Relaxed structures from a DFT study of an O vacancy holding one H in amorphous In-Ga-Zn oxide (In:Ga:Zn = 1:1:4)

They can include metastable forms and reference structures, such as a clean host or a free molecule. Learned potentials proposed many of the starting structures, and made any amorphous part.

A periodic cell (Ga12HIn12O83Zn48, charge +1), relaxed in HSE06:
156
Lattice="12.5053 0 0 0 12.5053 0 0 0 12.5053" pbc="T T T"
O 1.222 1.768 0.223
O 0.459 7.745 0.175
Zn 11.086 7.337 0.518
Zn 3.479 8.466 0.541
Ga 3.653 5.118 0.577
In 7.817 5.42 0.604
O 9.925 5.671 0.584
O 5.339 11.047 0.602
O 10.509 12.153 0.729
O 5.414 8.026 0.796
O 1.752 5.155 0.948
Zn 6.631 9.614 0.868
O 5.991 2.698 1.098
Ga 7.46 1.621 1.189
In 10.824 1.747 1.193
O 0.507 11.106 1.235
Zn 1.182 3.362 1.362
Zn 0.829 9.239 1.386
Zn 1.431 0.316 1.567
O 8.956 2.58 1.652
O 3.24 0.596 2.124
O 11.781 3.479 2.109
Zn 1.157 6.6 2.14
O 2.375 8.264 2.119
In 5.036 12.185 2.221
Zn 10.7 5.063 2.308
O 4.261 5.168 2.368
O 11.699 6.737 2.391
Zn 5.459 6.915 2.437
Zn 5.879 4.035 2.49
O 7.08 5.812 2.453
O 6.973 0.526 2.658
O 12.266 0.839 2.658
O 7.199 9.368 2.654
In 11.453 11.392 2.754
O 1.851 3.168 3.343
O 12.11 9.335 3.287
Zn 8.783 3.151 3.555
O 9.582 11.096 3.599
Zn 2.915 1.572 3.784
Ga 8.617 9.553 3.774
In 12.351 2.659 3.913
Zn 3.017 4.709 3.901
O 9.599 4.885 3.929
Ga 11.263 7.698 3.941
O 9.397 7.888 3.862
Zn 2.951 7.999 3.946
Zn 8.581 0.196 3.969
O 6.894 3.309 3.963
Zn 8.206 6.264 3.992
O 9.868 1.65 4.122
O 1.789 6.294 4.108
O 4.906 7.827 4.082
Zn 5.852 9.521 4.061
O 5.104 11.286 4.074
Zn 6.208 1.506 4.286
O 4.491 2.158 4.702
Zn 0.697 9.749 4.858
O 2.348 0.195 5.093
O 2.607 9.521 5.15
Zn 3.573 11.256 5.203
Ga 0.297 6.093 5.268
O 7.485 9.896 5.308
O 12.196 11.365 5.254
O 12.113 4.35 5.429
Zn 5.874 4.075 5.45
O 4.143 5.11 5.522
O 6.92 5.832 5.498
O 7.368 0.597 5.59
O 12.297 1.732 5.733
Zn 10.166 4.727 5.804
Zn 5.147 6.841 5.773
Ga 0.772 0.179 5.979
Zn 10.343 1.64 5.982
O 10.029 9.286 6.321
Zn 10.659 11.141 6.451
Zn 4.123 2.04 6.555
H 0.869 7.733 6.63
In 6.51 11.534 6.597
O 0.712 8.698 6.651
O 9.352 3.166 6.783
Ga 8.323 9.099 6.824
O 4.643 10.66 6.896
O 5.983 2.927 7.05
O 2.308 2.997 6.965
Zn 0.35 3.213 7.009
Zn 2.89 4.842 6.998
O 1.202 6.049 7.039
O 9.569 6.107 7.037
O 9.772 0.198 7.126
Ga 7.745 6.044 7.138
O 7.193 7.783 7.326
In 2.768 9.103 7.275
In 7.781 1.82 7.433
O 4.392 7.798 7.365
Zn 11.462 8.793 7.468
O 0.903 0.255 7.778
O 7.433 10.238 7.999
O 3.989 0.903 8.112
Zn 2.169 1.555 8.363
O 11.371 10.611 8.351
O 6.765 0.271 8.462
Zn 10.09 3.54 8.629
O 7.047 5.207 8.574
In 5.851 8.905 8.557
Zn 3.98 11.543 8.565
O 11.912 2.936 8.66
Zn 5.577 3.975 8.663
O 3.835 4.89 8.782
Ga 0.842 6.576 8.831
O 2.378 10.498 8.762
Zn 10.078 6.687 8.86
O 11.802 7.575 8.937
In 10.333 0.234 9.117
Zn 3.869 6.776 9.131
O 2.201 7.819 9.131
Zn 0.564 11.394 9.078
O 9.029 1.937 9.253
O 9.175 8.327 9.535
Zn 5.277 1.069 9.597
Zn 7.435 11.28 9.699
O 9.88 5.058 9.833
O 5.394 10.672 9.846
O 2.02 2.355 10.084
O 6.053 2.734 10.133
O 5.324 7.607 10.053
In 10.841 9.52 10.15
Zn 2.686 4.176 10.197
O 1.119 5.387 10.198
Zn 7.932 5.356 10.205
O 9.348 11.322 10.257
O 11.997 0.275 10.38
Zn 1.938 9.349 10.402
In 0.044 2.281 10.576
Zn 7.923 2.185 10.809
O 0.198 10.212 10.767
O 4.117 0.34 11.056
Ga 8.532 8.444 11.291
Ga 4.488 11.087 11.479
O 8.099 3.993 11.626
Zn 10.14 4.351 11.643
O 7.553 6.904 11.572
Ga 5.507 6.989 11.741
Zn 2.936 1.681 11.778
Zn 1.444 6.387 11.806
O 3.158 9.853 11.77
O 7.688 9.989 11.815
O 11.071 2.742 11.874
Zn 5.552 3.388 11.856
O 3.566 3.631 11.935
O 3.465 6.679 12.008
O 10.199 8.712 12.042
Zn 12.083 11.609 12.038
O 7.793 0.756 12.118
Zn 8.899 11.63 12.173
O 5.665 5.289 12.469
